Relaxed crystal structures

TbNiBN (P4/nmm), relaxed in r2SCAN:
{"group": "P4/nmm", "origin": 2, "cell": {"a": 3.49, "c": 7.525}, "sites": [["Ni", "2a", 0.75, 0.25, 0], ["B", "2c", 0.25, 0.25, 0.1601], ["N", "2c", 0.25, 0.25, 0.3542], ["Tb", "2c", 0.25, 0.25, 0.6688]]}

Tb2Mg3Ni3 (Cmmm), relaxed in PBEsol:
{"group": "Cmmm", "cell": {"a": 4.306, "b": 21.647, "c": 3.319}, "sites": [["Tb", "4j", 0, 0.3169, 0.5], ["Ni", "4i", 0, 0.2152, 0], ["Mg", "4i", 0, 0.093, 0], ["Mg", "2b", 0.5, 0, 0], ["Ni", "2d", 0, 0, 0.5]]}

Tb2Mg3Ni3 (Cm), relaxed in r2SCAN:
{"group": "Cm", "cell": {"a": 8.96, "b": 5.08, "c": 6.954, "beta": 104.54}, "sites": [["Tb", "2a", 0, 0, 0], ["Tb", "2a", 0.0906, 0, 0.5323], ["Mg", "2a", 0.3744, 0, 0.2404], ["Mg", "2a", 0.4486, 0, 0.722], ["Mg", "2a", 0.7117, 0, 0.238], ["Ni", "2a", 0.787, 0, 0.6262], ["Ni", "4b", 0.2292, 0.2508, 0.8929]]}

CaTb2Mg2Ni3 (Cm), relaxed in PBEsol:
{"group": "Cm", "cell": {"a": 9.011, "b": 5.162, "c": 7.07, "beta": 102.74}, "sites": [["Tb", "2a", 0, 0, 0], ["Ca", "2a", 0.0847, 0, 0.5074], ["Mg", "2a", 0.3686, 0, 0.2095], ["Tb", "2a", 0.4427, 0, 0.7071], ["Mg", "2a", 0.7098, 0, 0.2421], ["Ni", "2a", 0.7887, 0, 0.6296], ["Ni", "4b", 0.227, 0.2581, 0.8954]]}

LiTb3MgNi3 (Cm), relaxed in PBEsol:
{"group": "Cm", "cell": {"a": 15.855, "b": 3.922, "c": 5.218, "beta": 100.66}, "sites": [["Tb", "2a", 0, 0, 0], ["Tb", "2a", 0.1411, 0, 0.5798], ["Tb", "2a", 0.8032, 0, 0.4045], ["Li", "2a", 0.334, 0, 0.9244], ["Mg", "2a", 0.4766, 0, 0.4704], ["Ni", "2a", 0.199, 0, 0.1208], ["Ni", "2a", 0.6152, 0, 0.1687], ["Ni", "2a", 0.73, 0, 0.8911]]}

LiTb3MgNi3 (Cm), relaxed in r2SCAN:
{"group": "Cm", "cell": {"a": 16.069, "b": 3.939, "c": 5.29, "beta": 100.47}, "sites": [["Tb", "2a", 0, 0, 0], ["Tb", "2a", 0.1404, 0, 0.5766], ["Tb", "2a", 0.802, 0, 0.3971], ["Li", "2a", 0.3324, 0, 0.9207], ["Mg", "2a", 0.4755, 0, 0.4674], ["Ni", "2a", 0.1974, 0, 0.1162], ["Ni", "2a", 0.6157, 0, 0.1675], ["Ni", "2a", 0.7279, 0, 0.8915]]}

CaTb2Mg2Ni3 (Cm), relaxed in r2SCAN:
{"group": "Cm", "cell": {"a": 16.37, "b": 3.996, "c": 5.376, "beta": 99.35}, "sites": [["Ca", "2a", 0, 0, 0], ["Tb", "2a", 0.1399, 0, 0.5803], ["Tb", "2a", 0.7984, 0, 0.3902], ["Mg", "2a", 0.3298, 0, 0.9098], ["Mg", "2a", 0.4715, 0, 0.4621], ["Ni", "2a", 0.1939, 0, 0.1173], ["Ni", "2a", 0.6262, 0, 0.2067], ["Ni", "2a", 0.7227, 0, 0.8952]]}

Tb2Ni3Be3 (Amm2), relaxed in PBEsol:
{"group": "Amm2", "cell": {"a": 3.744, "b": 3.746, "c": 16.04}, "sites": [["Tb", "2a", 0, 0, 0.107], ["Tb", "2b", 0.5, 0, 0.8931], ["Be", "2a", 0, 0, 0.3182], ["Be", "2b", 0.5, 0, 0.6817], ["Ni", "2a", 0, 0, 0.4652], ["Be", "2b", 0.5, 0, 0.5349], ["Ni", "2a", 0, 0, 0.7506], ["Ni", "2b", 0.5, 0, 0.2492]]}

Tb2NiN (P63/mmc), relaxed in PBEsol:
{"group": "P6_3/mmc", "cell": {"a": 3.474, "c": 13.257}, "sites": [["Tb", "4f", "1/3", "2/3", 0.1045], ["Ni", "2d", "1/3", "2/3", 0.75], ["N", "2a", 0, 0, 0]]}

LaTbNi2Si4 (Amm2), relaxed in r2SCAN:
{"group": "Amm2", "cell": {"a": 4.032, "b": 4.116, "c": 16.45}, "sites": [["La", "2a", 0, 0, 0.106], ["Tb", "2b", 0.5, 0, 0.8916], ["Ni", "2a", 0, 0, 0.3201], ["Ni", "2b", 0.5, 0, 0.6815], ["Si", "2a", 0, 0, 0.4568], ["Si", "2b", 0.5, 0, 0.537], ["Si", "2a", 0, 0, 0.752], ["Si", "2b", 0.5, 0, 0.2521]]}

TbAcNi2Si4 (Amm2), relaxed in r2SCAN:
{"group": "Amm2", "cell": {"a": 4.073, "b": 4.172, "c": 16.723}, "sites": [["Ac", "2a", 0, 0, 0.106], ["Tb", "2b", 0.5, 0, 0.89], ["Ni", "2a", 0, 0, 0.3197], ["Ni", "2b", 0.5, 0, 0.6838], ["Si", "2a", 0, 0, 0.4537], ["Si", "2b", 0.5, 0, 0.5326], ["Si", "2a", 0, 0, 0.7537], ["Si", "2b", 0.5, 0, 0.2541]]}

LaTbNi2Si4 (Amm2), relaxed in r2SCAN:
{"group": "Amm2", "cell": {"a": 4.026, "b": 4.108, "c": 16.641}, "sites": [["La", "2a", 0, 0, 0.104], ["Tb", "2b", 0.5, 0, 0.8911], ["Si", "2a", 0, 0, 0.3154], ["Si", "2b", 0.5, 0, 0.6868], ["Si", "2a", 0, 0, 0.4582], ["Si", "2b", 0.5, 0, 0.5342], ["Ni", "2a", 0, 0, 0.7516], ["Ni", "2b", 0.5, 0, 0.2515]]}
